Relaxed structures from a DFT study of CH2C(O)CHCCH adsorbed on Sc/Si-terminated ScSi(010) (axes c < a < b)

They can include metastable forms and reference structures, such as a clean host or a free molecule. Learned potentials proposed many of the starting structures, and made any amorphous part.

A slab (C5H4OSc32Si32), relaxed in rev-vdW-DF2 with the first 32 atoms held:
74
Lattice="10.8048 0 0 -0.896 10.7675 0 0 0 25" pbc="T T F"
Sc 0.619 0.673 6
Sc 6.022 0.673 6
Sc 3.096 3.365 6
Sc 8.499 3.365 6
Sc 0.171 6.057 6
Sc 5.574 6.057 6
Sc 2.648 8.749 6
Sc 8.051 8.749 6
Si 3.321 0.673 6.562
Si 8.723 0.673 6.562
Si 0.395 3.365 6.562
Si 5.798 3.365 6.562
Si 2.873 6.057 6.562
Si 8.275 6.057 6.562
Si -0.053 8.749 6.562
Si 5.35 8.749 6.562
Si 4.559 2.019 8.182
Si 9.961 2.019 8.182
Si 1.634 4.711 8.182
Si 7.036 4.711 8.182
Si 4.111 7.403 8.182
Si 9.514 7.403 8.182
Si 1.186 10.095 8.182
Si 6.588 10.095 8.182
Sc 1.858 2.019 8.744
Sc 7.26 2.019 8.744
Sc 4.335 4.711 8.744
Sc 9.738 4.711 8.744
Sc 1.41 7.403 8.744
Sc 6.812 7.403 8.744
Sc 3.887 10.095 8.744
Sc 9.289 10.095 8.744
Sc 4.554 2.032 10.939
Sc 9.988 2.023 10.94
Sc 1.646 4.697 10.927
Sc 7.038 4.746 10.932
Sc 9.512 7.415 10.921
Sc 4.107 7.399 10.966
Sc 1.186 10.079 10.979
Sc 6.606 10.108 10.954
Si 1.866 2.018 11.522
Si 7.318 2.09 11.452
Si 4.347 4.717 11.526
Si 9.749 4.721 11.47
Si 1.409 7.379 11.463
Si 6.818 7.418 11.506
Si 3.854 10.063 11.462
Si 9.298 10.113 11.519
Si 5.977 0.697 12.915
Si 8.54 3.407 13.08
Si 0.172 6.049 13.122
Si 8.082 8.764 13.149
Si 0.607 0.676 13.185
Si 3.105 3.388 13.164
Si 5.579 6.072 13.177
Si 2.644 8.763 13.328
Sc 3.366 0.691 13.634
Sc 0.389 3.366 13.6
Sc 2.857 6.083 13.582
Sc 8.288 6.068 13.575
Sc -0.027 8.734 13.577
Sc 5.405 8.813 13.647
Sc 8.671 0.701 13.768
Sc 5.861 3.326 13.756
C 4.55 10.737 14.654
C 3.533 9.736 14.785
C 6.6 0.144 15.504
O 6.493 2.538 15.471
C 7.206 1.443 15.741
H 3.309 9.314 15.778
C 8.56 1.537 16.094
H 5.958 10.129 16.237
H 8.961 2.492 16.434
H 9.054 0.631 16.468

A slab (C5H4OSc32Si32), relaxed in rev-vdW-DF2 with the first 32 atoms held:
74
Lattice="10.8048 0 0 -0.896 10.7675 0 0 0 25" pbc="T T F"
Sc 0.619 0.673 6
Sc 6.022 0.673 6
Sc 3.096 3.365 6
Sc 8.499 3.365 6
Sc 0.171 6.057 6
Sc 5.574 6.057 6
Sc 2.648 8.749 6
Sc 8.051 8.749 6
Si 3.321 0.673 6.562
Si 8.723 0.673 6.562
Si 0.395 3.365 6.562
Si 5.798 3.365 6.562
Si 2.873 6.057 6.562
Si 8.275 6.057 6.562
Si -0.053 8.749 6.562
Si 5.35 8.749 6.562
Si 4.559 2.019 8.182
Si 9.961 2.019 8.182
Si 1.634 4.711 8.182
Si 7.036 4.711 8.182
Si 4.111 7.403 8.182
Si 9.514 7.403 8.182
Si 1.186 10.095 8.182
Si 6.588 10.095 8.182
Sc 1.858 2.019 8.744
Sc 7.26 2.019 8.744
Sc 4.335 4.711 8.744
Sc 9.738 4.711 8.744
Sc 1.41 7.403 8.744
Sc 6.812 7.403 8.744
Sc 3.887 10.095 8.744
Sc 9.289 10.095 8.744
Sc 4.581 2.037 10.946
Sc 9.955 2.022 10.916
Sc 1.629 4.703 10.938
Sc 9.498 7.375 10.935
Sc 1.198 10.077 10.913
Sc 6.577 10.097 10.947
Sc 7.042 4.694 10.95
Sc 4.091 7.417 10.966
Si 1.887 2.038 11.44
Si 7.274 2.002 11.546
Si 4.333 4.717 11.495
Si 9.74 4.69 11.52
Si 1.372 7.379 11.521
Si 6.795 7.398 11.486
Si 3.889 10.148 11.53
Si 9.273 10.068 11.457
Si 0.636 0.671 12.883
Si 3.109 3.357 13.13
Si 8.042 8.729 13.117
Si 2.627 8.77 13.093
Si 6.046 0.681 13.217
Si 8.514 3.349 13.163
Si 0.159 6.009 13.18
Si 5.565 6.056 13.183
Sc 5.794 3.379 13.598
Sc 2.857 6.023 13.589
Sc 8.257 6.052 13.587
Sc 5.377 8.753 13.593
Sc 3.198 0.65 13.706
Sc -0.035 8.811 13.654
Sc 8.902 0.651 13.826
Sc 0.427 3.262 13.763
C 2.056 9.312 14.88
C 0.924 10.131 15.119
O 10.037 0.74 15.495
H 2.748 8.982 15.675
C 0.379 1.312 15.846
C 1.629 0.536 15.856
C 0.38 2.692 16.127
H 10.233 3.147 16.423
H 2.402 0.938 16.532
H 1.286 3.129 16.558

A slab (C5H4OSc32Si32), relaxed in rev-vdW-DF2 with the first 32 atoms held:
74
Lattice="10.8048 0 0 -0.896 10.7675 0 0 0 25" pbc="T T F"
Sc 0.619 0.673 6
Sc 6.022 0.673 6
Sc 3.096 3.365 6
Sc 8.499 3.365 6
Sc 0.171 6.057 6
Sc 5.574 6.057 6
Sc 2.648 8.749 6
Sc 8.051 8.749 6
Si 3.321 0.673 6.562
Si 8.723 0.673 6.562
Si 0.395 3.365 6.562
Si 5.798 3.365 6.562
Si 2.873 6.057 6.562
Si 8.275 6.057 6.562
Si -0.053 8.749 6.562
Si 5.35 8.749 6.562
Si 4.559 2.019 8.182
Si 9.961 2.019 8.182
Si 1.634 4.711 8.182
Si 7.036 4.711 8.182
Si 4.111 7.403 8.182
Si 9.514 7.403 8.182
Si 1.186 10.095 8.182
Si 6.588 10.095 8.182
Sc 1.858 2.019 8.744
Sc 7.26 2.019 8.744
Sc 4.335 4.711 8.744
Sc 9.738 4.711 8.744
Sc 1.41 7.403 8.744
Sc 6.812 7.403 8.744
Sc 3.887 10.095 8.744
Sc 9.289 10.095 8.744
Sc 4.561 2.021 10.935
Sc 9.968 2.02 10.939
Sc 1.642 4.711 10.934
Sc 7.036 4.716 10.94
Sc 4.111 7.395 10.937
Sc 9.511 7.41 10.938
Sc 1.18 10.095 10.943
Sc 6.591 10.093 10.928
Si 1.862 2.014 11.507
Si 7.268 2.026 11.507
Si 4.343 4.707 11.517
Si 9.734 4.709 11.487
Si 1.411 7.407 11.496
Si 6.81 7.404 11.506
Si 3.882 10.092 11.475
Si 9.287 10.104 11.524
Si 6.027 0.651 13.03
Si 3.083 3.372 13.127
Si 8.502 3.374 13.125
Si 2.657 8.754 13.148
Si 0.635 0.674 13.155
Si 0.169 6.056 13.156
Si 5.574 6.055 13.171
Si 8.054 8.742 13.156
Sc 0.386 3.369 13.58
Sc 2.865 6.063 13.58
Sc 8.279 6.052 13.584
Sc -0.046 8.745 13.589
Sc 5.353 8.771 13.6
Sc 3.364 0.681 13.73
Sc 8.713 0.665 13.779
Sc 5.786 3.311 13.788
O 5.605 2.57 15.636
C 8.834 0.976 16.05
C 3.898 0.996 16.082
C 5.25 1.38 16.076
H 3.158 1.807 16.105
C 7.61 0.735 16.332
C 6.295 0.448 16.456
H 3.627 0.079 16.615
H 9.589 1.42 16.699
H 5.09 10.25 16.869

A slab (C5H4OSc32Si32), relaxed in rev-vdW-DF2 with the first 32 atoms held:
74
Lattice="10.8048 0 0 -0.896 10.7675 0 0 0 25" pbc="T T F"
Sc 0.619 0.673 6
Sc 6.022 0.673 6
Sc 3.096 3.365 6
Sc 8.499 3.365 6
Sc 0.171 6.057 6
Sc 5.574 6.057 6
Sc 2.648 8.749 6
Sc 8.051 8.749 6
Si 3.321 0.673 6.562
Si 8.723 0.673 6.562
Si 0.395 3.365 6.562
Si 5.798 3.365 6.562
Si 2.873 6.057 6.562
Si 8.275 6.057 6.562
Si -0.053 8.749 6.562
Si 5.35 8.749 6.562
Si 4.559 2.019 8.182
Si 9.961 2.019 8.182
Si 1.634 4.711 8.182
Si 7.036 4.711 8.182
Si 4.111 7.403 8.182
Si 9.514 7.403 8.182
Si 1.186 10.095 8.182
Si 6.588 10.095 8.182
Sc 1.858 2.019 8.744
Sc 7.26 2.019 8.744
Sc 4.335 4.711 8.744
Sc 9.738 4.711 8.744
Sc 1.41 7.403 8.744
Sc 6.812 7.403 8.744
Sc 3.887 10.095 8.744
Sc 9.289 10.095 8.744
Sc 4.538 2.031 10.927
Sc 10 2.018 10.923
Sc 7.018 4.765 10.904
Sc 1.155 10.09 10.939
Sc 1.654 4.693 10.959
Sc 4.127 7.362 10.953
Sc 9.499 7.432 10.962
Sc 6.616 10.069 10.965
Si 7.266 2.056 11.377
Si 9.764 4.76 11.434
Si 1.872 2.021 11.548
Si 1.406 7.385 11.486
Si 3.845 10.041 11.452
Si 4.345 4.703 11.559
Si 6.815 7.409 11.6
Si 9.285 10.104 11.56
Si 6.044 0.651 12.838
Si 8.465 3.43 12.823
Si 0.682 0.659 13.161
Si 3.073 3.354 13.219
Si 0.172 6.029 13.152
Si 5.579 6.052 13.232
Si 2.646 8.725 13.159
Si 8.056 8.764 13.254
Sc 3.461 0.657 13.614
Sc 2.862 6.048 13.611
Sc -0.031 8.732 13.606
Sc 5.88 3.238 13.685
Sc 5.323 8.857 13.665
Sc 8.774 0.89 13.776
Sc 0.173 3.296 13.782
Sc 8.301 5.926 13.799
C 5.721 0.834 14.717
C 6.97 1.462 15.022
O 9.501 2.564 15.279
H 4.806 1.044 15.353
C 8.473 3.294 15.746
C 7.168 2.655 15.766
C 8.651 4.667 16.023
H 9.665 5.003 16.27
H 6.404 3.096 16.433
H 7.848 5.161 16.586

A slab (C5H4OSc32Si32), relaxed in rev-vdW-DF2 with the first 32 atoms held:
74
Lattice="10.8048 0 0 -0.896 10.7675 0 0 0 25" pbc="T T F"
Sc 0.619 0.673 6
Sc 6.022 0.673 6
Sc 3.096 3.365 6
Sc 8.499 3.365 6
Sc 0.171 6.057 6
Sc 5.574 6.057 6
Sc 2.648 8.749 6
Sc 8.051 8.749 6
Si 3.321 0.673 6.562
Si 8.723 0.673 6.562
Si 0.395 3.365 6.562
Si 5.798 3.365 6.562
Si 2.873 6.057 6.562
Si 8.275 6.057 6.562
Si -0.053 8.749 6.562
Si 5.35 8.749 6.562
Si 4.559 2.019 8.182
Si 9.961 2.019 8.182
Si 1.634 4.711 8.182
Si 7.036 4.711 8.182
Si 4.111 7.403 8.182
Si 9.514 7.403 8.182
Si 1.186 10.095 8.182
Si 6.588 10.095 8.182
Sc 1.858 2.019 8.744
Sc 7.26 2.019 8.744
Sc 4.335 4.711 8.744
Sc 9.738 4.711 8.744
Sc 1.41 7.403 8.744
Sc 6.812 7.403 8.744
Sc 3.887 10.095 8.744
Sc 9.289 10.095 8.744
Sc 4.592 2.03 10.918
Sc 1.636 4.74 10.939
Sc 7.047 4.718 10.931
Sc 9.513 7.348 10.926
Sc 4.109 7.412 10.915
Sc 1.189 10.071 10.916
Sc 6.55 10.107 10.943
Sc 9.973 1.993 10.965
Si 1.913 2.047 11.497
Si 7.275 2.026 11.495
Si 4.338 4.723 11.474
Si 9.754 4.679 11.513
Si 6.808 7.413 11.486
Si 9.251 10.008 11.463
Si 1.412 7.427 11.569
Si 3.846 10.091 11.553
Si 0.66 0.565 12.925
Si 6.032 0.702 13.145
Si 3.118 3.438 13.149
Si 8.493 3.378 13.12
Si 5.56 6.081 13.13
Si 0.159 6.019 13.158
Si 7.993 8.733 13.156
Si 2.557 8.838 13.461
Sc 3.32 0.759 13.607
Sc 5.809 3.398 13.565
Sc 2.875 6.108 13.589
Sc 8.263 6.052 13.58
Sc -0.123 8.707 13.61
Sc 5.296 8.757 13.585
Sc 8.765 0.695 13.733
Sc 0.405 3.295 13.792
C 1.366 0.028 14.658
C 1.488 9.785 14.83
O 9.629 1.21 15.427
C 1.202 1.192 15.512
C -0.051 1.842 15.776
H 1.842 9.576 15.851
H 2.038 1.492 16.161
C -0.111 3.194 16.176
H 9.744 3.597 16.527
H 0.799 3.646 16.586
